Relaxed crystal structures

NbIBr3 (Immm), relaxed in r2SCAN+D4:
{"group": "Immm", "cell": {"a": 7.434, "b": 8.607, "c": 9.966}, "sites": [["Nb", "4e", 0.2921, 0, 0], ["I", "4i", 0, 0, 0.1958], ["Br", "4j", 0.5, 0, 0.2069], ["Br", "8n", 0.2584, 0.2854, 0]]}

NbI5 (P-1), relaxed in r2SCAN+D4:
{"group": "P-1", "cell": {"a": 7.711, "b": 10.454, "c": 7.121, "alpha": 91.02, "beta": 116.18, "gamma": 109.03}, "sites": [["Nb", "2i", 0.2223, 0.223, 0.1062], ["I", "2i", 0.1867, 0.955, 0.2437], ["I", "2i", 0.5871, 0.3343, 0.4554], ["I", "2i", 0.1852, 0.4386, 0.924], ["I", "2i", 0.3861, 0.1501, 0.8746], ["I", "2i", 0.0071, 0.2509, 0.3135]]}

NbI3Br (Cmc21), relaxed in r2SCAN+D4:
{"group": "Cmc2_1", "cell": {"a": 7.702, "b": 13.344, "c": 13.899}, "sites": [["Nb", "8b", 0.2116, 0.1362, 0.25], ["I", "4a", 0, 0.2708, 0.3446], ["I", "4a", 0, 0.9981, 0.1603], ["I", "4a", 0, 0.7537, 0.3285], ["I", "4a", 0, 0.5205, 0.1693], ["Br", "8b", 0.2349, 0.2432, 0.1042], ["I", "8b", 0.2473, 0.0202, 0.4088]]}

NbSeI3 (C2/c), relaxed in r2SCAN+D4:
{"group": "C2/c", "cell": {"a": 7.199, "b": 14.2, "c": 13.766, "beta": 99.25}, "sites": [["Nb", "8f", 0.9322, 0.0611, 0.3433], ["Se", "8f", 0.1515, 0.1904, 0.2948], ["I", "8f", 0.2525, 0.9462, 0.3074], ["I", "8f", 0.8464, 0.8996, 0.4665], ["I", "8f", 0.6286, 0.1455, 0.4092]]}

TaNbI8 (Cc), relaxed in r2SCAN+D4:
{"group": "Cc", "cell": {"a": 7.743, "b": 13.504, "c": 14.242, "beta": 89.98}, "sites": [["Nb", "4a", 0.2105, 0.1253, 0.25], ["Ta", "4a", 0.7865, 0.1254, 0.2499], ["I", "4a", -0.0042, 0.2608, 0.3375], ["I", "4a", -0.0038, 0.9897, 0.1628], ["I", "4a", 0.5006, 0.2413, 0.3251], ["I", "4a", 0.5004, 0.0097, 0.1744], ["I", "4a", 0.2432, 0.2377, 0.0933], ["I", "4a", 0.7561, 0.2374, 0.0933], ["I", "4a", 0.2447, 0.0132, 0.4069], ["I", "4a", 0.7542, 0.0129, 0.4062]]}

NbI3Br (Cm), relaxed in r2SCAN+D4:
{"group": "Cm", "cell": {"a": 13.325, "b": 7.701, "c": 13.839, "beta": 88.02}, "sites": [["Nb", "4b", 0.125, 0.2116, 0.243], ["Nb", "4b", 0.8549, 0.2117, 0.7608], ["I", "2a", 0.2568, 0, 0.3375], ["I", "2a", 0.9914, 0, 0.1508], ["I", "2a", 0.7399, 0, 0.3224], ["I", "2a", 0.5131, 0, 0.1603], ["I", "2a", -0.0062, 0, 0.6669], ["I", "2a", 0.7152, 0, 0.8539], ["I", "2a", 0.4753, 0, 0.681], ["I", "2a", 0.2366, 0, 0.8418], ["I", "4b", 0.0038, 0.2471, 0.4033], ["I", "4b", 0.7457, 0.2449, 0.6001], ["Br", "4b", 0.2401, 0.2352, 0.0989], ["Br", "4b", 0.9601, 0.2374, 0.905]]}

Nb2I7Br (Cm), relaxed in r2SCAN+D4:
{"group": "Cm", "cell": {"a": 13.407, "b": 7.734, "c": 14.066, "beta": 91.14}, "sites": [["Nb", "4b", 0.125, 0.2126, 0.243], ["Nb", "4b", 0.8838, 0.2116, 0.7504], ["I", "2a", 0.2625, 0, 0.3329], ["I", "2a", 0.988, 0, 0.1526], ["I", "2a", 0.7438, 0, 0.3206], ["I", "2a", 0.5071, 0, 0.1646], ["I", "2a", 0.0183, 0, 0.6607], ["I", "2a", 0.7475, 0, 0.8377], ["I", "2a", 0.4999, 0, 0.6742], ["I", "2a", 0.2695, 0, 0.8282], ["I", "4b", 0.0143, 0.2456, 0.4013], ["I", "4b", 0.768, 0.245, 0.5912], ["I", "4b", 0.2372, 0.2436, 0.0858], ["Br", "4b", 0.9918, 0.2363, 0.8955]]}

Nb2I7Br (Cc), relaxed in r2SCAN+D4:
{"group": "Cc", "cell": {"a": 7.724, "b": 13.405, "c": 14.101, "beta": 90.32}, "sites": [["Nb", "4a", 0.2105, 0.1272, 0.25], ["Nb", "4a", 0.7865, 0.1267, 0.2498], ["I", "4a", -0.0007, 0.2625, 0.3402], ["I", "4a", -0.0009, 0.9897, 0.1619], ["I", "4a", 0.5002, 0.2444, 0.3264], ["I", "4a", 0.4978, 0.0104, 0.1721], ["I", "4a", 0.2375, 0.2416, 0.0922], ["Br", "4a", 0.7585, 0.2313, 0.1048], ["I", "4a", 0.2476, 0.0144, 0.4083], ["I", "4a", 0.7548, 0.0119, 0.4073]]}

Nb2I7Cl (Cc), relaxed in r2SCAN+D4:
{"group": "Cc", "cell": {"a": 7.704, "b": 13.405, "c": 14.096, "beta": 90.43}, "sites": [["Nb", "4a", 0.2105, 0.127, 0.25], ["Nb", "4a", 0.7871, 0.1262, 0.2501], ["I", "4a", -0.0001, 0.2619, 0.3416], ["I", "4a", -0.0006, 0.989, 0.1617], ["I", "4a", 0.5009, 0.2444, 0.3261], ["I", "4a", 0.4979, 0.0109, 0.1712], ["I", "4a", 0.2328, 0.2422, 0.0923], ["Cl", "4a", 0.7623, 0.2248, 0.1148], ["I", "4a", 0.2489, 0.014, 0.4081], ["I", "4a", 0.7547, 0.0109, 0.4075]]}
